Relaxed structures from a DFT study of a single Ir adatom on Ir(111) with Ti in a quarter of its top layer

They can include metastable forms and reference structures, such as a clean host or a free molecule. Learned potentials proposed many of the starting structures, and made any amorphous part.

A clean slab (Ir60Ti4), relaxed in r2SCAN+rVV10 with the first 32 atoms held:
64
Lattice="10.8442 0 0 5.4221 9.3913 0 0 0 22.1" pbc="T T F"
Ir 1.355 0.783 2
Ir 4.067 0.783 2
Ir 6.778 0.783 2
Ir 9.489 0.783 2
Ir 2.711 3.13 2
Ir 5.422 3.13 2
Ir 8.133 3.13 2
Ir 10.844 3.13 2
Ir 4.067 5.478 2
Ir 6.778 5.478 2
Ir 9.489 5.478 2
Ir 12.2 5.478 2
Ir 5.422 7.826 2
Ir 8.133 7.826 2
Ir 10.844 7.826 2
Ir 13.555 7.826 2
Ir 2.711 1.565 4.214
Ir 5.422 1.565 4.214
Ir 8.133 1.565 4.214
Ir 10.844 1.565 4.214
Ir 4.067 3.913 4.214
Ir 6.778 3.913 4.214
Ir 9.489 3.913 4.214
Ir 12.2 3.913 4.214
Ir 5.422 6.261 4.214
Ir 8.133 6.261 4.214
Ir 10.844 6.261 4.214
Ir 13.555 6.261 4.214
Ir 6.778 8.609 4.214
Ir 9.489 8.609 4.214
Ir 12.2 8.609 4.214
Ir 14.911 8.609 4.214
Ir 0.007 0.004 6.417
Ir 2.704 0.004 6.417
Ir 5.429 0.004 6.417
Ir 8.126 0.004 6.417
Ir 1.355 2.339 6.417
Ir 4.067 2.348 6.437
Ir 6.778 2.339 6.417
Ir 9.489 2.348 6.437
Ir 2.719 4.7 6.417
Ir 5.415 4.7 6.417
Ir 8.141 4.7 6.417
Ir 10.837 4.7 6.417
Ir 4.067 7.035 6.417
Ir 6.778 7.043 6.437
Ir 9.489 7.035 6.417
Ir 12.2 7.043 6.437
Ir 4.067 0.806 8.571
Ir 9.489 0.806 8.571
Ir 2.731 3.119 8.571
Ir 5.402 3.119 8.571
Ir 8.153 3.119 8.571
Ir 10.824 3.119 8.571
Ir 6.778 5.502 8.571
Ir 12.2 5.502 8.571
Ir 5.442 7.814 8.571
Ir 8.113 7.814 8.571
Ir 10.864 7.814 8.571
Ir 13.535 7.814 8.571
Ti 1.355 0.783 8.672
Ti 6.778 0.783 8.672
Ti 4.067 5.478 8.672
Ti 9.489 5.478 8.672

A clean slab (Ir60Ti4), relaxed in PBEsol with the first 32 atoms held:
64
Lattice="10.834 0 0 5.417 9.3825 0 0 0 22.0792" pbc="T T F"
Ir 1.354 0.782 1.998
Ir 4.063 0.782 1.998
Ir 6.771 0.782 1.998
Ir 9.48 0.782 1.998
Ir 2.708 3.127 1.998
Ir 5.417 3.127 1.998
Ir 8.126 3.127 1.998
Ir 10.834 3.127 1.998
Ir 4.063 5.473 1.998
Ir 6.771 5.473 1.998
Ir 9.48 5.473 1.998
Ir 12.188 5.473 1.998
Ir 5.417 7.819 1.998
Ir 8.126 7.819 1.998
Ir 10.834 7.819 1.998
Ir 13.543 7.819 1.998
Ir 2.708 1.564 4.21
Ir 5.417 1.564 4.21
Ir 8.126 1.564 4.21
Ir 10.834 1.564 4.21
Ir 4.063 3.909 4.21
Ir 6.771 3.909 4.21
Ir 9.48 3.909 4.21
Ir 12.188 3.909 4.21
Ir 5.417 6.255 4.21
Ir 8.126 6.255 4.21
Ir 10.834 6.255 4.21
Ir 13.543 6.255 4.21
Ir 6.771 8.601 4.21
Ir 9.48 8.601 4.21
Ir 12.188 8.601 4.21
Ir 14.897 8.601 4.21
Ir 0.008 0.005 6.409
Ir 2.7 0.005 6.409
Ir 5.425 0.005 6.409
Ir 8.117 0.005 6.409
Ir 1.354 2.336 6.409
Ir 4.063 2.346 6.427
Ir 6.771 2.336 6.409
Ir 9.48 2.346 6.427
Ir 2.717 4.696 6.409
Ir 5.409 4.696 6.409
Ir 8.134 4.696 6.409
Ir 10.826 4.696 6.409
Ir 4.063 7.028 6.409
Ir 6.771 7.037 6.427
Ir 9.48 7.028 6.409
Ir 12.188 7.037 6.427
Ir 4.063 0.803 8.559
Ir 9.48 0.803 8.559
Ir 2.727 3.117 8.559
Ir 5.399 3.117 8.559
Ir 8.144 3.117 8.559
Ir 10.816 3.117 8.559
Ir 6.771 5.494 8.559
Ir 12.188 5.494 8.559
Ir 5.435 7.808 8.559
Ir 8.107 7.808 8.559
Ir 10.852 7.808 8.559
Ir 13.524 7.808 8.559
Ti 1.354 0.782 8.656
Ti 6.771 0.782 8.656
Ti 4.063 5.473 8.656
Ti 9.48 5.473 8.656

A clean slab (Ir60Ti4), relaxed in RPBE with the first 32 atoms held:
64
Lattice="10.9924 0 0 5.4962 9.5197 0 0 0 22.4021" pbc="T T F"
Ir 1.374 0.793 2.027
Ir 4.122 0.793 2.027
Ir 6.87 0.793 2.027
Ir 9.618 0.793 2.027
Ir 2.748 3.173 2.027
Ir 5.496 3.173 2.027
Ir 8.244 3.173 2.027
Ir 10.992 3.173 2.027
Ir 4.122 5.553 2.027
Ir 6.87 5.553 2.027
Ir 9.618 5.553 2.027
Ir 12.366 5.553 2.027
Ir 5.496 7.933 2.027
Ir 8.244 7.933 2.027
Ir 10.992 7.933 2.027
Ir 13.741 7.933 2.027
Ir 2.748 1.587 4.271
Ir 5.496 1.587 4.271
Ir 8.244 1.587 4.271
Ir 10.992 1.587 4.271
Ir 4.122 3.967 4.271
Ir 6.87 3.967 4.271
Ir 9.618 3.967 4.271
Ir 12.367 3.967 4.271
Ir 5.496 6.346 4.271
Ir 8.244 6.346 4.271
Ir 10.992 6.346 4.271
Ir 13.741 6.346 4.271
Ir 6.87 8.726 4.271
Ir 9.618 8.726 4.271
Ir 12.366 8.726 4.271
Ir 15.115 8.726 4.271
Ir 0.009 0.005 6.502
Ir 2.739 0.005 6.502
Ir 5.505 0.005 6.502
Ir 8.236 0.005 6.502
Ir 1.374 2.37 6.502
Ir 4.122 2.38 6.521
Ir 6.87 2.37 6.502
Ir 9.618 2.38 6.521
Ir 2.757 4.765 6.502
Ir 5.487 4.765 6.502
Ir 8.253 4.765 6.502
Ir 10.984 4.765 6.502
Ir 4.122 7.13 6.502
Ir 6.87 7.14 6.521
Ir 9.618 7.13 6.502
Ir 12.367 7.14 6.521
Ir 4.122 0.816 8.686
Ir 9.618 0.816 8.686
Ir 2.768 3.162 8.686
Ir 5.477 3.162 8.686
Ir 8.264 3.162 8.686
Ir 10.973 3.162 8.686
Ir 6.87 5.576 8.686
Ir 12.366 5.576 8.686
Ir 5.516 7.922 8.686
Ir 8.225 7.922 8.686
Ir 11.012 7.922 8.686
Ir 13.721 7.922 8.686
Ti 1.374 0.793 8.775
Ti 6.87 0.793 8.775
Ti 4.122 5.553 8.775
Ti 9.618 5.553 8.775
